Relaxed surfaces of WReRu2O8 (Pnn2)

Miller indices refer to the conventional cell with roughly a = 9.4 Å, b = 4.7 Å, c = 5.7 Å. A slab's termination, or an adsorbate's site, needn't be the most stable one. Unless it was free, the lattice is the bulk crystal's, which may come from another functional.

A (011) slab (96 O, 12 Re, 24 Ru and 12 W atoms), relaxed in r2SCAN with the first 48 atoms held:
144
Lattice="7.3642 0 0 0 18.7828 0 0 0 24.8256" pbc="T T F"
O 5.877 0.723 11.017
O 2.195 3.973 11.017
O 5.857 5.424 10.992
O 2.175 8.663 10.992
O 5.877 10.114 11.017
O 2.195 13.364 11.017
O 5.857 14.815 10.992
O 2.175 18.055 10.992
O 1.003 1.519 12.029
Ru 2.868 2.337 12.005
Ru 6.55 2.359 12.005
O 4.685 3.177 12.029
O 0.997 6.21 12.024
Ru 6.543 7.033 11.997
Ru 2.861 7.054 11.997
O 4.679 7.877 12.024
O 1.003 10.91 12.029
Ru 2.868 11.729 12.005
Ru 6.55 11.75 12.005
O 4.685 12.568 12.029
O 0.997 15.602 12.024
Ru 2.861 16.446 11.997
Ru 6.543 16.424 11.997
O 4.679 17.268 12.024
Re 1.898 0 12.806
W 5.582 0 12.804
W 1.9 4.696 12.804
Re 5.58 4.696 12.806
O 3.712 5.419 12.837
O 0.029 8.668 12.837
Re 1.898 9.391 12.806
W 5.582 9.391 12.804
W 1.9 14.087 12.804
Re 5.58 14.087 12.806
O 3.712 14.81 12.837
O 0.029 18.06 12.837
O 3.733 0.728 12.861
O 0.051 3.968 12.861
O 3.733 10.12 12.861
O 0.051 13.359 12.861
O 6.188 1.515 13.834
O 2.505 3.181 13.834
O 6.183 6.214 13.827
O 2.501 7.873 13.827
O 6.188 10.906 13.834
O 2.505 12.572 13.834
O 6.183 15.606 13.827
O 2.501 17.264 13.827
O 2.852 5.418 7.44
O 6.534 8.669 7.44
O 2.852 14.809 7.44
O 6.534 18.061 7.44
O 2.847 0.78 7.468
O 6.529 3.916 7.468
O 2.847 10.171 7.468
O 6.529 13.307 7.468
O 5.346 1.538 8.38
O 1.664 3.158 8.38
O 5.35 6.236 8.375
O 1.667 7.851 8.375
O 5.346 10.93 8.38
O 1.664 12.549 8.38
O 5.35 15.627 8.375
O 1.667 17.243 8.375
Ru 7.21 2.303 8.47
Ru 3.528 2.393 8.47
Ru 3.515 6.985 8.467
Ru 7.197 7.102 8.467
Ru 7.21 11.694 8.47
Ru 3.528 11.784 8.47
Ru 3.515 16.376 8.467
Ru 7.197 16.494 8.467
Re 6.248 -0.002 9.134
Re 2.566 4.697 9.134
W 6.264 4.71 9.095
W 2.581 9.377 9.095
Re 6.248 9.39 9.134
Re 2.566 14.089 9.134
W 6.264 14.102 9.095
W 2.581 18.768 9.095
O 0.715 5.429 9.199
O 4.397 8.658 9.199
O 0.715 14.821 9.199
O 4.397 18.049 9.199
O 0.722 0.687 9.252
O 4.404 4.009 9.252
O 0.722 10.078 9.252
O 4.404 13.4 9.252
O 3.163 1.506 10.199
O 6.845 3.19 10.199
O 3.174 6.2 10.226
O 6.856 7.887 10.226
O 3.163 10.897 10.199
O 6.845 12.581 10.199
O 3.174 15.591 10.226
O 6.856 17.278 10.226
O 1.517 0.764 14.627
O 5.199 3.931 14.627
O 1.463 5.441 14.613
O 5.145 8.646 14.613
O 1.517 10.156 14.627
O 5.199 13.323 14.627
O 1.463 14.832 14.613
O 5.145 18.038 14.613
Ru 5.888 2.336 15.67
Ru 2.206 2.36 15.67
Ru 2.179 7.017 15.66
Ru 5.861 7.07 15.66
Ru 5.888 11.727 15.67
Ru 2.206 11.751 15.67
Ru 2.179 16.409 15.66
Ru 5.861 16.461 15.66
O 4.022 1.505 15.771
O 0.34 3.191 15.771
O 4.008 6.193 15.773
O 0.326 7.895 15.773
O 4.022 10.896 15.771
O 0.34 12.582 15.771
O 4.008 15.584 15.773
O 0.326 17.286 15.773
W 1.275 0.098 16.344
W 4.957 4.598 16.344
W 1.275 9.489 16.344
W 4.957 13.989 16.344
Re 1.262 4.779 16.374
Re 4.945 9.308 16.374
Re 1.262 14.17 16.374
Re 4.945 18.7 16.374
O 6.727 0.7 16.542
O 3.045 3.996 16.542
O 6.695 5.423 16.502
O 3.013 8.664 16.502
O 6.727 10.091 16.542
O 3.045 13.387 16.542
O 6.695 14.815 16.502
O 3.013 18.055 16.502
O 1.748 1.43 17.502
O 5.43 3.266 17.502
O 1.744 6.124 17.495
O 5.426 7.963 17.495
O 1.748 10.821 17.502
O 5.43 12.657 17.502
O 1.744 15.516 17.495
O 5.426 17.354 17.495

A (101) slab (96 O, 12 Re, 24 Ru and 12 W atoms), relaxed in r2SCAN with the first 48 atoms held:
144
Lattice="9.4294 0 0 0 10.9637 0 0 0 28.6019" pbc="T T F"
O 3.498 5.049 12.216
O 8.213 5.049 12.216
O 3.574 10.53 12.216
O 8.288 10.53 12.216
O 3.545 2.317 12.397
O 8.26 2.317 12.397
O 3.527 7.798 12.397
O 8.242 7.798 12.397
Re 0 3.716 13.017
Re 4.715 3.716 13.017
Re 2.357 9.198 13.017
Re 7.072 9.198 13.017
Ru 2.363 0.885 13.146
Ru 7.077 0.885 13.146
Ru 4.709 6.367 13.146
Ru 9.424 6.367 13.146
O 1.173 2.345 13.891
O 5.888 2.345 13.891
O 1.185 7.827 13.891
O 5.899 7.827 13.891
O 1.17 4.918 13.964
O 5.884 4.918 13.964
O 1.188 10.4 13.964
O 5.902 10.4 13.964
O 3.542 3.584 14.637
O 8.257 3.584 14.637
O 3.53 9.066 14.637
O 8.245 9.066 14.637
O 3.536 0.86 14.823
O 8.25 0.86 14.823
O 3.537 6.342 14.823
O 8.251 6.342 14.823
W 2.357 2.258 15.438
W 7.072 2.258 15.438
W 0 7.739 15.438
W 4.715 7.739 15.438
Ru 2.352 4.925 15.58
Ru 7.067 4.925 15.58
Ru 0.005 10.407 15.58
Ru 4.72 10.407 15.58
O 1.216 0.882 16.31
O 5.931 0.882 16.31
O 1.141 6.364 16.31
O 5.856 6.364 16.31
O 1.179 3.455 16.386
O 5.894 3.455 16.386
O 1.178 8.937 16.386
O 5.893 8.937 16.386
O 2.022 1.989 6.71
O 6.739 1.99 6.71
O 0.333 7.471 6.71
O 5.05 7.471 6.71
O 3.595 5.254 7.634
O 8.309 5.254 7.634
O 3.477 10.736 7.634
O 8.192 10.736 7.634
Re 2.403 1.125 8.148
Re 7.118 1.125 8.148
Re 4.669 6.607 8.148
Re 9.384 6.607 8.148
Ru 2.452 3.785 8.433
Ru 7.167 3.785 8.434
Ru 4.62 9.267 8.433
Ru 9.334 9.267 8.434
O 1.166 5.378 9.001
O 5.881 5.377 9.001
O 1.191 10.859 9.001
O 5.906 10.859 9.001
O 1.251 2.397 9.152
O 5.966 2.397 9.152
O 1.106 7.879 9.152
O 5.821 7.879 9.152
O 3.557 1.061 9.835
O 8.272 1.061 9.836
O 3.515 6.543 9.835
O 8.229 6.543 9.836
O 3.631 3.823 9.997
O 8.346 3.823 9.997
O 3.441 9.304 9.997
O 8.155 9.304 9.997
W 2.363 5.185 10.576
W 7.078 5.185 10.576
W 4.709 10.667 10.576
W 9.424 10.666 10.576
Ru 0.043 2.379 10.757
Ru 4.757 2.379 10.756
Ru 2.315 7.861 10.756
Ru 7.029 7.861 10.757
O 1.197 0.899 11.535
O 5.911 0.899 11.535
O 1.23 3.819 11.47
O 5.945 3.819 11.47
O 1.161 6.381 11.535
O 5.875 6.381 11.535
O 1.127 9.301 11.47
O 5.842 9.301 11.47
O 3.485 2.126 17.076
O 8.2 2.126 17.076
O 3.587 7.608 17.076
O 8.302 7.608 17.076
O 3.528 4.883 17.236
O 8.243 4.883 17.236
O 3.544 10.364 17.236
O 8.258 10.364 17.236
Re 4.681 0.803 17.884
Re 9.396 0.803 17.884
Re 2.391 6.285 17.884
Re 7.105 6.285 17.884
Ru 4.696 3.449 17.976
Ru 9.411 3.45 17.976
Ru 2.376 8.931 17.976
Ru 7.09 8.931 17.976
O 1.196 2.024 18.79
O 5.91 2.024 18.79
O 1.194 4.895 18.767
O 5.909 4.895 18.767
O 1.162 7.505 18.79
O 5.876 7.505 18.79
O 1.163 10.377 18.767
O 5.878 10.377 18.767
O 3.61 0.67 19.539
O 8.325 0.67 19.539
O 3.462 6.152 19.539
O 8.177 6.152 19.539
O 3.518 3.495 19.677
O 8.233 3.495 19.677
O 3.554 8.977 19.677
O 8.269 8.977 19.677
Ru 2.357 2.054 20.339
Ru 7.071 2.054 20.339
W 0.127 4.744 20.311
W 4.842 4.744 20.311
Ru 0.001 7.536 20.339
Ru 4.715 7.536 20.339
W 2.23 10.226 20.311
W 6.945 10.226 20.311
O 1.148 3.503 21.097
O 5.862 3.503 21.097
O 1.21 8.985 21.097
O 5.924 8.985 21.097
O 2.083 0.547 21.607
O 6.798 0.547 21.607
O 0.274 6.029 21.607
O 4.989 6.029 21.607

A (010) slab (96 O, 12 Re, 24 Ru and 12 W atoms), relaxed in r2SCAN:
144
Lattice="10.9637 0 0 -5.1256 9.6918 0 0 0 28.9594" pbc="T T F"
O 7.154 1.413 7.389
O 9.987 1.591 7.449
O 6.162 3.86 7.431
O -0.89 6.259 7.389
O 1.942 6.437 7.449
O -1.883 8.706 7.431
O 3.462 4.176 7.464
O -4.583 9.021 7.464
W 0.032 0.631 8.601
Ru 8.518 0.679 8.631
Re 7.094 2.809 8.578
Ru 4.708 3.141 8.647
Ru 0.473 5.525 8.631
W 2.951 5.478 8.601
Re -0.951 7.655 8.578
Ru -3.337 7.986 8.647
O 0.516 2.213 9.645
O 4.634 4.837 9.593
O 3.436 7.059 9.645
O -3.411 9.683 9.593
O 3.212 2.345 9.734
O 8.641 2.321 9.708
O 7.385 4.534 9.746
O -0.924 4.681 9.729
O 0.597 7.167 9.708
O 6.131 7.19 9.734
O -0.659 9.38 9.746
O 1.995 9.527 9.729
O 1.844 4.576 9.816
O 4.763 9.421 9.816
O 5.925 2.124 9.903
O -2.12 6.97 9.903
Ru 3.119 0.637 10.913
Ru -0.888 3.023 10.926
Ru 6.038 5.483 10.913
Ru 2.031 7.869 10.925
W 5.76 0.429 10.981
Re 1.816 2.904 10.959
W -2.284 5.274 10.981
Re 4.735 7.75 10.959
O 1.681 1.345 12.132
O 7.152 1.319 12.095
O 4.575 1.401 12.139
O 10.079 1.41 12.104
O 8.621 3.736 12.14
O 0.57 3.829 12.11
O 3.151 3.768 12.113
O 6.037 3.843 12.112
O -0.893 6.165 12.095
O 4.6 6.191 12.132
O 7.494 6.247 12.139
O 2.034 6.256 12.104
O 0.577 8.582 12.14
O 6.07 8.614 12.113
O -2.008 8.689 12.112
O 3.489 8.675 12.11
W 0.307 0.48 13.307
Ru 8.607 0.607 13.293
Re 7.239 2.891 13.302
Ru 4.598 3.025 13.31
W 3.226 5.326 13.307
Ru 0.562 5.453 13.293
Re -0.806 7.737 13.301
Ru -3.447 7.871 13.31
O 0.429 2.094 14.432
O 3.348 6.94 14.432
O 5.911 2.094 14.527
O 3.162 2.271 14.49
O 8.644 2.271 14.469
O 1.904 4.508 14.483
O 7.386 4.508 14.476
O -0.849 4.708 14.489
O 4.633 4.708 14.471
O -2.134 6.94 14.527
O 0.6 7.117 14.469
O 6.081 7.117 14.49
O -0.659 9.354 14.476
O 4.823 9.354 14.483
O -3.412 9.554 14.471
O 2.07 9.554 14.489
Ru -0.884 3.025 15.649
Ru 2.035 7.871 15.649
W 5.789 0.48 15.653
Ru 3.125 0.607 15.666
Re 1.757 2.891 15.658
W -2.256 5.326 15.653
Ru 6.044 5.453 15.666
Re 4.676 7.737 15.658
O 7.163 1.345 16.828
O 10.057 1.401 16.821
O 3.14 3.736 16.82
O 0.555 3.843 16.847
O 6.052 3.829 16.85
O 8.633 3.768 16.846
O -0.882 6.191 16.828
O 2.012 6.247 16.821
O 0.589 8.614 16.846
O 6.059 8.582 16.82
O -1.992 8.675 16.85
O 3.474 8.689 16.847
O 1.67 1.319 16.864
O 4.597 1.41 16.855
O 4.589 6.165 16.864
O 7.516 6.256 16.855
W 0.278 0.429 17.978
Ru 8.601 0.637 18.046
Re 7.297 2.904 18.001
Ru 4.594 3.023 18.034
W 3.197 5.274 17.978
Ru 0.556 5.483 18.046
Re -0.747 7.75 18.001
Ru -3.45 7.869 18.034
O 0.443 2.124 19.056
O 7.326 4.576 19.144
O 3.362 6.97 19.056
O -0.719 9.421 19.144
O 8.694 2.345 19.225
O 1.903 4.534 19.213
O 4.558 4.681 19.231
O 0.649 7.19 19.225
O 4.822 9.38 19.213
O -3.486 9.527 19.231
O 5.998 2.213 19.315
O 3.16 2.321 19.251
O -2.046 7.059 19.315
O 6.079 7.167 19.251
O -0.848 4.837 19.366
O 2.071 9.683 19.367
Ru 3.036 0.679 20.328
Ru -0.774 3.141 20.312
Ru 5.955 5.525 20.328
Ru 2.145 7.986 20.312
W 5.514 0.631 20.358
Re 1.612 2.809 20.382
W -2.531 5.478 20.358
Re 4.531 7.655 20.382
O 4.505 1.591 21.511
O 0.68 3.86 21.528
O -2.02 4.176 21.495
O 7.424 6.437 21.51
O 3.599 8.706 21.529
O 0.898 9.021 21.495
O 1.673 1.413 21.57
O 4.592 6.259 21.57

A (100) slab (64 O, 8 Re, 16 Ru and 8 W atoms), relaxed in r2SCAN with the first 48 atoms held:
96
Lattice="7.3642 0 0 -1.3274 7.2436 0 0 0 32.7363" pbc="T T F"
O 1.352 0.396 12.07
O 6.55 2.214 12.066
O 4.37 4.018 12.07
O 2.204 5.836 12.066
Ru 3.169 0.421 12.91
Ru 6.851 0.421 12.888
Ru 2.505 4.042 12.888
Ru 6.187 4.042 12.91
O 5.034 0.396 13.728
O 2.868 2.214 13.732
O 0.688 4.018 13.728
O 5.886 5.836 13.732
O 0.16 1.409 14.524
O 5.323 3.187 14.519
O 3.178 5.03 14.524
O 0.977 6.809 14.519
Re -0.207 3.241 15.247
W 3.473 3.243 15.247
W -0.873 6.865 15.247
Re 2.811 6.863 15.247
O 3.862 1.434 15.975
O 1.662 3.211 15.97
O -0.484 5.056 15.975
O 4.68 6.832 15.97
O 1.358 0.402 16.761
O 6.554 2.221 16.765
O 4.376 4.024 16.761
O 2.209 5.843 16.765
Ru 3.176 0.429 17.584
Ru 6.858 0.429 17.605
Ru 2.512 4.051 17.605
Ru 6.194 4.051 17.584
O 5.04 0.402 18.428
O 2.872 2.221 18.424
O 0.694 4.024 18.428
O 5.891 5.843 18.424
O 0.179 1.434 19.214
O 5.344 3.211 19.22
O 3.198 5.056 19.214
O 0.998 6.832 19.22
W -0.209 3.243 19.942
Re 3.475 3.241 19.942
Re -0.871 6.863 19.942
W 2.809 6.865 19.942
O 3.842 1.409 20.665
O 1.64 3.187 20.671
O -0.504 5.03 20.665
O 4.659 6.809 20.671
O 1.39 0.49 7.489
O 6.482 2.152 7.499
O 4.409 4.112 7.489
O 2.136 5.774 7.499
Ru 3.104 0.245 8.214
Ru 6.122 3.867 8.214
Ru 7.03 0.516 8.253
Ru 2.685 4.138 8.253
O 5.058 0.283 8.96
O 2.978 2.212 8.968
O 0.712 3.905 8.96
O 5.997 5.833 8.968
O 0.18 1.431 9.882
O 5.335 3.189 9.893
O 3.199 5.053 9.882
O 0.989 6.811 9.893
Re 3.478 3.219 10.536
Re -0.868 6.841 10.536
W -0.179 3.261 10.551
W 2.839 6.883 10.551
O 3.858 1.404 11.27
O 1.65 3.179 11.27
O -0.488 5.026 11.27
O 4.669 6.8 11.27
O 1.342 0.361 21.471
O 6.572 2.219 21.475
O 4.361 3.983 21.471
O 2.226 5.841 21.475
Ru 3.147 0.402 22.286
Ru 6.845 0.447 22.306
Ru 6.165 4.024 22.286
Ru 2.499 4.068 22.306
O 5.014 0.524 23.112
O 2.772 2.189 23.06
O 0.668 4.146 23.112
O 5.791 5.81 23.06
O 0.15 1.381 24.05
O 3.169 5.003 24.05
O 5.306 3.248 24.135
O 0.96 6.87 24.135
W 3.375 3.039 24.542
W -0.971 6.661 24.542
Re -0.105 3.288 24.604
Re 2.914 6.909 24.604
O 3.862 1.455 25.394
O 1.726 3.199 25.386
O -0.484 5.077 25.394
O 4.745 6.821 25.386
